Relaxed structures from a DFT study of a Si dangling bond (backed by three Si, a centre of the Pb family) near the interface of HfO2/SiO2 on Si(110)

They can include metastable forms and reference structures, such as a clean host or a free molecule. Learned potentials proposed many of the starting structures, and made any amorphous part.

A periodic cell (H7Hf68O260Si244, charge -1), relaxed in HSE06:
579
Lattice="10.8885 11.549 0 -10.8885 11.549 0 -0.6497 0.8591 35.8661" pbc="T T T"
Si 2.405 5.855 0.191
Si 2.404 17.404 0.191
Si -2.862 5.997 0.306
Si 1.18 7.908 0.333
Si -4.168 7.973 0.279
Si 6.72 7.974 0.28
Si -8.338 9.859 0.259
Si 2.551 9.86 0.258
Si -2.978 10.038 0.348
Si -2.863 17.546 0.305
Si 1.178 19.457 0.334
Si 7.91 10.038 0.351
Si -4.119 15.509 0.372
Si 6.77 15.51 0.373
Si -4.383 11.929 0.529
Si 6.507 11.93 0.536
Si -2.775 13.596 0.533
Si 8.115 13.597 0.536
Si -8.292 13.685 0.485
Si 2.597 13.685 0.483
Si 1.118 3.941 0.558
Si -9.647 11.773 0.573
Si 1.241 11.773 0.572
Si 1.119 15.49 0.556
Si 3.933 5.961 2.096
Si 3.933 17.511 2.095
Si -5.576 7.905 2.197
Si 5.312 7.905 2.198
Si -6.995 9.795 2.232
Si 3.894 9.796 2.232
Si -1.543 5.977 2.293
Si -0.161 7.916 2.296
Si -1.553 9.852 2.277
Si -5.532 15.614 2.288
Si 5.357 15.615 2.288
Si -1.545 17.526 2.292
Si -0.162 19.465 2.297
Si -1.553 21.402 2.28
Si -1.442 2.096 2.436
Si -5.703 11.752 2.402
Si 5.187 11.752 2.411
Si -1.443 13.645 2.432
Si -6.951 13.724 2.394
Si 3.938 13.725 2.391
Si -0.114 0.169 2.463
Si -0.186 4.054 2.463
Si -0.115 11.718 2.461
Si -0.187 15.603 2.459
Si 2.598 5.985 4.124
Si 2.597 17.535 4.123
Si -2.875 5.994 4.223
Si -4.265 7.891 4.173
Si 1.196 7.889 4.218
Si 6.624 7.891 4.174
Si -8.313 9.791 4.208
Si -2.889 9.807 4.215
Si 2.574 9.792 4.206
Si 8 9.807 4.22
Si -4.244 11.732 4.24
Si -4.224 15.618 4.239
Si 6.666 15.619 4.238
Si -2.876 17.542 4.222
Si 1.195 19.439 4.219
Si 1.215 4.086 4.32
Si -9.634 11.731 4.316
Si 1.253 11.731 4.314
Si 6.646 11.732 4.25
Si -8.339 13.704 4.285
Si -2.9 13.665 4.265
Si 2.547 13.705 4.278
Si 7.99 13.667 4.27
Si 1.213 15.637 4.317
Si -1.521 5.983 6.15
Si 3.921 5.975 6.103
Si -5.602 7.888 6.107
Si 5.286 7.888 6.107
Si -6.946 9.812 6.134
Si -1.525 9.806 6.147
Si 3.942 9.81 6.133
Si -5.6 11.745 6.144
Si -5.598 15.607 6.145
Si 5.291 15.61 6.142
Si -1.524 17.534 6.148
Si 3.92 17.526 6.101
Si -1.514 2.126 6.187
Si -0.158 4.064 6.232
Si -0.144 7.891 6.156
Si -0.165 11.739 6.165
Si 5.285 11.746 6.154
Si 10.729 11.739 6.171
Si -6.948 13.68 6.172
Si -1.519 13.675 6.184
Si 3.94 13.683 6.163
Si -0.162 15.613 6.226
Si -0.143 19.439 6.158
Si -1.522 21.357 6.15
Si -4.272 7.886 8.039
Si 6.617 7.887 8.037
Si -9.651 11.743 8.036
Si 1.23 11.742 8.032
Si -2.898 17.526 8.047
Si 1.22 4.043 8.15
Si -2.892 5.981 8.052
Si 2.583 5.961 8.072
Si 1.233 7.9 8.066
Si -8.293 9.821 8.073
Si -2.911 9.809 8.061
Si 2.586 9.821 8.067
Si 7.983 9.807 8.069
Si -4.257 11.748 8.062
Si 6.639 11.751 8.07
Si -8.3 13.677 8.098
Si -2.888 13.671 8.105
Si 2.576 13.679 8.077
Si 8.007 13.678 8.113
Si -4.249 15.595 8.072
Si 1.211 15.598 8.146
Si 6.644 15.599 8.067
Si 2.581 17.512 8.07
Si 1.237 19.454 8.065
Si -1.458 5.986 9.909
Si -0.193 11.727 9.864
Si -1.466 17.547 9.902
Si -0.172 23.279 9.879
Si -1.471 2.12 10.018
Si 3.92 5.923 10.035
Si -5.638 7.891 9.958
Si -0.14 7.919 9.967
Si 5.248 7.881 9.954
Si -6.972 9.834 10.037
Si -1.542 9.817 9.975
Si 3.913 9.822 10.03
Si -5.6 11.747 9.988
Si 5.269 11.751 9.978
Si -1.494 13.665 10.019
Si 3.896 13.685 10.024
Si -5.579 15.566 10.015
Si 5.307 15.578 10.004
Si 3.919 17.485 10.033
Si -0.128 19.464 9.972
Si -1.521 21.367 9.975
Si -0.141 4.061 10.086
Si -6.984 13.668 10.051
Si -0.167 15.612 10.07
Si 1.119 11.73 11.749
Si -2.798 6.001 11.787
Si -4.177 7.883 11.781
Si 6.707 7.876 11.777
Si -9.734 11.732 11.755
Si 6.675 11.767 11.848
Si 2.366 13.716 11.848
Si -4.023 15.564 11.804
Si 6.859 15.574 11.796
Si -2.801 17.543 11.784
Si 1.242 7.859 11.873
Si 8.038 9.821 11.929
Si -2.882 9.854 11.919
Si -4.301 11.765 11.919
Si -8.451 13.691 11.926
Si 1.259 19.431 11.875
Si 2.544 5.93 11.987
Si 2.514 9.839 11.96
Si -8.335 9.85 11.99
Si -2.814 13.572 11.966
Si 8.107 13.608 11.972
Si 2.542 17.491 11.984
Si 1.065 4.035 12.136
Si 1.03 15.619 12.12
Si -5.499 15.614 13.532
Si 5.373 15.665 13.516
Si 5.15 11.98 13.592
Si 3.843 13.899 13.586
Si -5.52 8.045 13.661
Si 5.377 7.99 13.671
Si 4.097 9.914 13.725
Si -6.736 10.011 13.731
Si -0.153 11.71 13.686
Si -6.935 13.772 13.659
Si -0.132 23.26 13.683
Si -1.605 5.986 13.788
Si 4.081 5.973 13.785
Si -0.098 7.791 13.768
Si -1.428 9.692 13.81
Si -1.607 17.539 13.783
Si 4.077 17.576 13.788
Si -0.077 19.323 13.77
Si -1.394 21.233 13.827
Si -5.513 11.961 13.871
Si -1.665 1.897 14.097
Si -0.436 3.987 14.132
Si -1.693 13.442 14.089
Si -0.46 15.528 14.129
O 1.209 11.848 14.664
O -9.67 11.877 14.665
H 5.867 12.225 14.845
H -2.596 6.19 14.881
H -2.596 17.75 14.876
O -4.557 8.335 14.966
O 6.341 8.334 14.959
O -7.542 14.305 15.15
O 3.299 14.339 15.114
O 0.809 7.816 15.175
O -5.228 15.542 15.207
O 5.636 15.514 15.185
O 0.813 19.322 15.187
O 3.509 5.46 15.276
O -2.164 9.355 15.255
O -7.114 9.632 15.325
O 3.515 17.034 15.278
O -2.146 20.881 15.261
O 3.847 9.71 15.354
O -2.635 13.041 15.407
O 8.25 13.024 15.392
O 0.241 4.227 15.649
O 0.223 15.769 15.645
Si -6.757 15.577 15.838
Si 4.112 15.592 15.826
Si -3.634 9.24 15.92
Si 7.269 9.23 15.919
O -4.065 10.79 16.148
O 6.851 10.791 16.109
Si -9.632 11.52 16.223
Si 1.232 11.531 16.232
O 0.429 21.687 16.347
O 0.404 10.154 16.398
Si 0.901 8.624 16.556
Si 7.622 12.135 16.615
Si -3.303 12.152 16.606
Si 0.909 20.157 16.553
Si -7.462 9.873 16.856
Si 3.426 9.906 16.875
O -8.191 11.323 16.907
O 2.678 11.344 16.916
O -10.378 12.665 17.026
O 0.5 12.701 17.007
Si -0.136 4.492 17.183
O 2.399 8.677 17.168
Si -0.15 16.045 17.178
O 2.39 20.208 17.2
O -3.694 8.485 17.338
O 7.186 8.498 17.345
O -1.492 5.371 17.355
O -6.826 15.495 17.435
O 4.049 15.476 17.418
O -1.502 16.929 17.352
O -4.37 12.99 17.52
O 6.542 12.968 17.519
O -2.128 11.679 17.637
O 8.788 11.654 17.636
O -0.06 8.016 17.675
O -0.081 19.586 17.67
O -0.466 3.154 18.02
O 1.048 5.247 17.994
O -0.479 14.717 18.031
O 1.038 16.802 17.981
O -6.38 9.886 18.068
O 4.504 9.915 18.084
Si 0.482 1.92 18.393
Si 0.471 13.481 18.391
O -3.839 5.882 18.643
O -3.843 17.44 18.645
Si -2.25 5.752 18.705
Si -2.255 17.306 18.706
O -8.953 13.862 19.006
O 1.928 13.867 19.001
Si -4.375 13.363 19.098
Si 6.52 13.356 19.098
O -1.912 7.327 19.157
Hf -4.036 7.942 19.158
Si -0.415 8.004 19.226
O -1.914 18.88 19.161
Hf -4.036 19.493 19.168
Si -0.416 19.556 19.224
O -3.584 14.724 19.347
O 7.305 14.721 19.338
Hf -7.24 15.271 19.333
Hf 3.647 15.268 19.327
Hf -1.776 11.145 19.471
Hf 9.125 11.14 19.486
O -0.106 1.02 19.643
Si 1.239 5.544 19.595
Si -6.67 9.482 19.628
Si 4.22 9.489 19.641
O -0.108 12.567 19.633
Si 1.236 17.094 19.582
O -6.116 7.908 19.665
O 4.771 7.916 19.663
O 5.011 13.609 19.739
O 2.823 5.577 19.831
O -5.88 13.617 19.751
O 2.822 17.118 19.814
O -3.174 9.629 19.866
O 7.718 9.631 19.876
O 0.577 6.985 19.982
O -0.519 9.443 19.956
O -3.629 12.173 19.961
O 7.268 12.171 19.963
O 0.581 18.537 19.971
O -0.516 20.991 19.965
O -1.899 4.988 20.089
O -8.155 9.8 20.125
O 2.733 9.804 20.129
O -1.902 16.542 20.089
O 0.567 4.375 20.477
O 0.565 15.929 20.471
O -5.878 16.338 20.504
O 5.01 16.334 20.497
Hf -3.901 4.559 20.717
O -5.658 10.14 20.7
O 5.235 10.14 20.713
Hf -3.902 16.11 20.722
O -4.196 6.723 21.01
O -4.198 18.278 21.012
Hf -9.277 13.017 21.063
Hf 1.609 13.015 21.058
O -7.892 14.501 21.128
O 2.998 14.498 21.118
Hf 4.482 6.648 21.408
Hf 4.487 18.196 21.407
O -1.86 11.294 21.52
O 9.033 11.293 21.528
Hf -3.981 10.766 21.574
Hf 6.913 10.768 21.586
O -7.717 12.033 21.789
O 3.169 12.034 21.788
Hf -0.799 4.665 21.922
Hf -0.799 16.216 21.919
O 3.087 7.974 22.025
O -10.168 11.203 21.984
O 0.717 11.205 21.98
Hf -6.299 13.654 21.965
Hf 4.588 13.653 21.962
O 3.089 19.519 22.023
O -1.351 7.458 22.097
Hf -8.404 10 22.13
Hf 2.479 10.001 22.135
O -4.504 14.618 22.064
O 6.385 14.615 22.058
O -1.35 19.006 22.102
Hf -0.906 9.442 22.218
Hf -0.9 20.988 22.227
O -2.819 5.033 22.517
O -2.819 16.585 22.519
O -3.108 9.216 22.582
O -5.232 12.007 22.62
O 5.655 12.01 22.62
O -3.103 20.767 22.593
O -1.447 2.885 22.7
O -1.448 14.436 22.697
O 1.008 2.161 22.818
O 3.391 5.586 22.79
Hf -3.162 7.13 22.803
O 1.008 13.71 22.812
O 3.394 17.131 22.787
Hf -3.162 18.679 22.807
O 0.94 8.788 22.934
O 0.946 20.335 22.935
O 0.509 5.56 22.986
O 0.512 17.107 22.984
O -5.288 7.398 23.099
O 5.599 7.4 23.102
Hf -0.756 12.432 23.226
Hf 10.135 12.431 23.231
Hf 1.775 6.985 23.445
Hf 1.779 18.531 23.443
O -7.136 14.444 23.715
O 3.753 14.442 23.709
Hf -3.317 14.456 23.749
Hf 7.571 14.455 23.747
O -7.108 10.02 23.753
O 3.777 10.023 23.756
O -1.103 10.497 23.883
O -2.657 12.532 23.887
O 8.229 12.529 23.883
O -1.097 22.047 23.89
O -4.919 16.234 24.454
O 5.971 16.232 24.451
Hf -6.883 16.388 24.521
Hf 4.006 16.387 24.52
Hf -6.017 8.491 24.614
Hf 4.868 8.492 24.615
O -4.615 10.124 24.632
O 6.271 10.126 24.631
Hf -5.927 11.677 24.566
Hf 4.96 11.679 24.567
O -2.564 6.719 24.749
Hf -8.982 13.847 24.728
Hf 1.904 13.847 24.724
O 3.323 7.116 24.833
O -4.84 13.417 24.803
O 6.049 13.418 24.803
O -2.564 18.265 24.751
O 3.326 18.661 24.831
O -10.694 12.703 25.005
O 0.194 12.702 25
O 2.083 4.279 25.262
O -7.764 12.328 25.251
O 3.123 12.33 25.25
O 2.085 15.826 25.26
O 0.682 6.805 25.36
Hf -2.618 10.54 25.401
Hf 8.269 10.538 25.402
O 0.684 18.352 25.359
O -2.946 3.519 25.646
O -2.947 15.069 25.648
Hf -3.748 5.446 26.009
O -5.031 7.086 25.997
O -1.213 9.198 25.984
Hf -3.751 16.995 26.011
O -5.032 18.637 25.998
O -1.218 20.742 25.984
Hf -1.098 7.326 26.113
Hf -1.098 18.87 26.113
O -1.99 12.019 26.468
O 8.898 12.017 26.467
O 3.89 5.412 26.649
O -6.395 9.227 26.589
O 4.492 9.228 26.59
O -5.653 11.805 26.63
O 5.234 11.805 26.63
O 3.891 16.96 26.649
Hf -4.452 13.894 26.743
Hf 6.437 13.896 26.743
Hf 1.751 5.677 26.796
Hf 1.752 17.226 26.795
O -9.29 13.604 26.881
O 1.597 13.605 26.879
Hf -10.987 12.075 27.045
Hf -0.099 12.075 27.043
O -3.534 9.868 27.077
O 7.352 9.869 27.077
O -6.483 14.112 27.21
O 4.406 14.113 27.21
O -2.31 6.133 27.323
O -2.31 17.682 27.325
O -9.158 10.837 27.371
O 1.73 10.837 27.371
Hf -7.644 12.353 27.406
Hf 3.244 12.354 27.405
O -4.661 15.822 27.412
O 6.228 15.823 27.41
Hf -6.439 7.337 27.455
Hf 4.448 7.338 27.455
O 0.142 4.683 27.571
O 2.435 7.541 27.605
O 0.143 16.233 27.57
O 2.436 19.09 27.604
Hf -5.187 10.209 27.906
Hf 5.699 10.21 27.907
O -0.14 7.429 27.981
O -0.138 18.977 27.981
Hf 1.113 9.042 28.271
Hf 1.114 20.59 28.271
Hf -6.493 15.739 28.426
Hf 4.396 15.739 28.426
O -0.426 1.767 28.474
O 2.456 4.558 28.468
O -0.495 10.462 28.486
O -4.053 13.162 28.504
O 6.835 13.164 28.504
O -0.426 13.316 28.473
O 2.457 16.107 28.468
O -0.495 22.01 28.487
Hf 1.035 3.053 28.697
Hf 1.034 14.603 28.696
O -5.558 8.507 28.93
O 5.331 8.507 28.931
Hf -1.123 5.683 28.979
O -6.609 11.439 29.01
O 4.279 11.44 29.009
Hf -1.123 17.232 28.98
O -5.991 17.618 29.027
O 4.898 17.617 29.028
O -8.262 13.386 29.263
O 2.627 13.387 29.262
O -2.634 4.628 29.73
O -2.83 11.295 29.69
O 8.058 11.296 29.688
O -2.635 16.178 29.731
Si -1.359 10.657 29.854
Si -1.361 22.205 29.853
Si -3.574 12.705 29.964
Si 7.315 12.705 29.964
O 0.191 4.347 30.133
O 1.744 8.959 30.074
O 0.19 15.896 30.132
O 1.744 20.508 30.073
O -6.213 14.848 30.325
O 4.675 14.848 30.326
O -1.629 9.194 30.383
O -1.632 20.743 30.381
O -1.167 6.752 30.643
Hf -5.531 7.233 30.631
Hf 5.358 7.233 30.631
Hf -6.788 12.691 30.585
Hf 4.1 12.692 30.585
O -2.558 13.75 30.63
O 8.33 13.749 30.63
O -1.167 18.302 30.643
O -0.448 11.511 30.871
O -4.863 12.46 30.895
O 6.025 12.46 30.894
O -0.451 23.058 30.872
O -3.669 7.592 31.019
O -3.669 19.139 31.02
Si -2.718 3.749 31.071
Si -2.718 15.298 31.072
Si -2.105 7.917 31.218
Si -2.106 19.466 31.218
O -6.899 8.399 31.38
O 3.989 8.399 31.381
Si 2.397 8.492 31.496
Si 2.397 20.041 31.495
O 0.429 2.328 31.65
Si 0.051 3.909 31.705
O 0.43 13.878 31.65
Si 0.051 15.458 31.705
Si -5.697 15.602 31.72
Si 5.192 15.602 31.721
O -6.047 17.151 31.701
O 4.842 17.151 31.702
O 1.794 7.051 31.918
O -4.101 15.456 31.88
O 6.788 15.456 31.879
O 1.794 18.601 31.918
O -1.5 4.091 32.107
O -7.589 11.784 32.127
O 3.299 11.784 32.127
Si -11.103 12.459 32.138
Si -0.213 12.46 32.138
O -1.5 15.639 32.107
O 1.103 4.67 32.66
O 1.997 9.525 32.657
O 1.103 16.22 32.66
O 1.996 21.074 32.656
O -1.915 8.313 32.773
O -6.46 14.673 32.83
O 4.433 14.672 32.832
O -1.914 19.864 32.773
O -1.596 12.664 32.941
O 9.291 12.664 32.943
Si -8.601 11.034 33.141
Si 2.288 11.034 33.141
O -10.017 11.799 33.114
O 0.873 11.799 33.114
Si 1.289 6.203 33.186
Si 1.289 17.753 33.186
O -0.18 6.622 33.674
O -0.18 18.172 33.674
Si -1.309 7.673 34.102
Si -1.31 19.222 34.101
O 2.272 6.416 34.477
Si -1.916 12.701 34.517
Si 8.973 12.702 34.519
Si -6.521 14.619 34.46
Si 4.368 14.62 34.462
O 2.272 17.966 34.477
O -8.14 10.934 34.703
O 2.75 10.935 34.703
O -2.459 6.88 34.909
O -2.704 11.335 34.908
O 8.184 11.336 34.911
O -2.73 14.042 34.938
O 8.159 14.042 34.942
O -8.06 14.623 34.948
O 2.828 14.626 34.945
O -2.461 18.429 34.907
H -5.714 8.798 34.95
O -0.624 8.826 35.006
H 5.173 8.8 34.952
O -5.835 13.25 35.003
O 5.051 13.251 35.012
O -5.758 15.965 34.965
O 5.132 15.965 34.966
O -0.626 20.375 35.007
O -0.497 1.248 35.243
O -0.498 12.798 35.241
H -0.474 4.626 35.285
H -0.472 16.174 35.282
